Relaxed point defects in CaAlSi2 (P-3m1)

Each is one defect in a periodic cell, named by the atoms that it adds and removes. Nearby atoms may have rearranged, and its site needn't be the most stable one. Unless it was free, the lattice is the bulk crystal's, which may come from another functional.

One Ca vacancy (Al14Ca13Si28), relaxed in r2SCANh:
55
Lattice="-2.0244 -10.5191 0 10.122 3.5064 0 -4.0488 -7.0128 11.8701" pbc="T T T"
Si -0.02 -9.364 0.429
Si 6.094 -5.853 0.431
Si 2.023 -5.844 0.366
Si -0.003 -2.312 0.431
Si 4.049 -2.345 0.376
Si 8.105 -2.334 0.373
Si 6.067 1.173 0.376
Ca -0.014 -7.045 2.375
Ca 4.084 -7.008 2.375
Ca 2.002 -3.478 2.375
Ca 6.094 -3.528 2.376
Ca 4.02 -0.008 2.375
Ca 8.106 0.03 2.376
Si -0.018 -11.677 4.222
Si -2.025 -8.204 4.221
Si 2.035 -8.186 4.239
Si 6.093 -8.172 4.222
Si -0.009 -4.682 4.241
Si 4.047 -4.665 4.24
Si 6.073 -1.169 4.252
Al -2.024 -12.84 4.98
Al -0.015 -9.359 4.978
Al 4.078 -9.339 5.023
Al -2.03 -5.875 5.023
Al 6.087 -5.853 4.979
Al 2.024 -5.845 5.003
Al 4.025 -2.319 5.023
Al 0.011 -11.695 6.789
Al -2.023 -8.168 6.787
Al 2.021 -8.19 6.812
Al 6.063 -8.188 6.789
Al -0.007 -4.666 6.815
Al 4.058 -4.674 6.813
Al 6.073 -1.167 6.828
Si -2.024 -12.85 7.588
Si -0.004 -9.353 7.584
Si 4.042 -9.35 7.619
Si -2.024 -5.836 7.618
Si 2.023 -5.844 7.585
Si 6.079 -5.846 7.585
Si 4.055 -2.343 7.618
Ca -4.049 -14.015 9.473
Ca -0.003 -14.027 9.466
Ca -2.021 -10.515 9.456
Ca 2.019 -10.525 9.468
Ca -0.007 -7.023 9.461
Ca 4.055 -7 9.461
Ca 6.08 -3.516 9.474
Si -2.037 -15.202 11.443
Si -4.047 -11.67 11.445
Si 0.01 -11.696 11.443
Si 2.025 -8.181 11.449
Si 4.05 -11.695 11.473
Si -2.029 -8.18 11.474
Si 4.053 -4.67 11.471

One Al vacancy (Al13Ca14Si28), relaxed in r2SCANh:
55
Lattice="-2.0244 -10.5191 0 10.122 3.5064 0 -4.0488 -7.0128 11.8701" pbc="T T T"
Si -0.005 -9.344 0.389
Si 2.026 -5.843 0.406
Si 6.069 -5.845 0.384
Si -0.005 -2.352 0.41
Si 4.054 -2.334 0.411
Si 8.096 -2.335 0.386
Si 6.073 1.169 0.415
Ca -2.028 -10.523 2.376
Ca -0.001 -7.01 2.378
Ca 4.05 -7.013 2.426
Ca 2.026 -3.505 2.441
Ca 6.074 -3.507 2.378
Ca 4.044 0.004 2.426
Ca 8.092 -0.004 2.429
Si -2.025 -8.184 4.077
Si 0 -11.662 4.286
Si 1.999 -8.193 4.286
Si 6.074 -8.156 4.285
Si -0.023 -4.687 4.285
Si 4.07 -4.69 4.286
Si 6.092 -1.185 4.285
Al 4.047 -9.351 5.049
Al -2.024 -12.855 5.05
Al -0.109 -9.289 5.093
Al -2.025 -5.969 5.09
Al 2.02 -5.844 5.052
Al 6.18 -5.782 5.093
Al 4.048 -2.341 5.05
Al 0.012 -11.619 6.859
Al 1.962 -8.219 6.859
Al 6.071 -8.109 6.859
Al -0.066 -4.699 6.858
Al 4.1 -4.72 6.859
Al 6.137 -1.204 6.859
Si -2.022 -12.848 7.607
Si 4.048 -9.35 7.596
Si -0.15 -9.266 7.581
Si -2.022 -6.017 7.577
Si 2.014 -5.847 7.608
Si 6.217 -5.757 7.581
Si 4.055 -2.344 7.605
Ca -4.047 -14.08 9.415
Ca 1.979 -10.493 9.415
Ca 4.091 -6.991 9.421
Ca 0.003 -14.025 9.463
Ca -2.029 -10.502 9.483
Ca -0.018 -7.022 9.487
Ca 6.088 -3.513 9.482
Si -4.048 -11.703 11.447
Si 4.034 -11.679 11.43
Si 2.033 -8.171 11.448
Si -2.02 -15.193 11.463
Si -0.004 -11.686 11.461
Si -2.026 -8.185 11.501
Si 4.046 -4.681 11.463

One Si vacancy (Al14Ca14Si27), relaxed in r2SCANh:
55
Lattice="-2.0244 -10.5191 0 10.122 3.5064 0 -4.0488 -7.0128 11.8701" pbc="T T T"
Si -0.008 -9.362 0.186
Si 0.016 -2.34 0.188
Si 4.042 -2.324 0.189
Si 8.097 -2.338 0.334
Si 6.085 -5.921 0.384
Si 2.087 -5.795 0.385
Si 6.002 1.199 0.384
Ca -1.983 -10.545 2.308
Ca 0.017 -7.047 2.317
Ca 2.024 -3.462 2.312
Ca 6.029 -3.502 2.318
Ca 4.011 -0.023 2.311
Ca 8.124 0.033 2.319
Ca 4.048 -7.012 2.404
Si -2.027 -8.182 4.223
Si 0.001 -4.675 4.246
Si 6.076 -1.169 4.24
Si 0.002 -11.689 4.276
Si 2.018 -8.192 4.261
Si 6.085 -8.178 4.26
Si 4.04 -4.669 4.267
Al -2.021 -12.861 5.047
Al 4.053 -9.353 5.022
Al -0.011 -9.35 5.041
Al -2.023 -5.847 5.02
Al 2.018 -5.848 5.037
Al 6.075 -5.837 5.03
Al 4.055 -2.333 5.047
Al -2.026 -8.178 6.823
Al 6.078 -1.173 6.848
Al 0.002 -11.686 6.875
Al 2.018 -8.181 6.858
Al 6.08 -8.178 6.858
Al -0.002 -4.675 6.857
Al 4.049 -4.673 6.868
Si -2.025 -12.854 7.644
Si 4.049 -9.35 7.621
Si -0.016 -9.338 7.636
Si -2.026 -5.857 7.624
Si 2.019 -5.847 7.636
Si 6.088 -5.837 7.628
Si 4.06 -2.335 7.644
Ca -4.06 -14.045 9.52
Ca 0.002 -14.026 9.546
Ca 2.016 -10.5 9.523
Ca 4.069 -7.012 9.52
Ca -2.012 -10.508 9.609
Ca -0.017 -7.003 9.607
Ca 6.079 -3.525 9.608
Si -2.065 -15.116 11.52
Si 0.088 -11.689 11.52
Si 4.004 -4.75 11.519
Si -4.072 -11.7 11.553
Si 4.051 -11.663 11.555
Si 2.044 -8.195 11.555
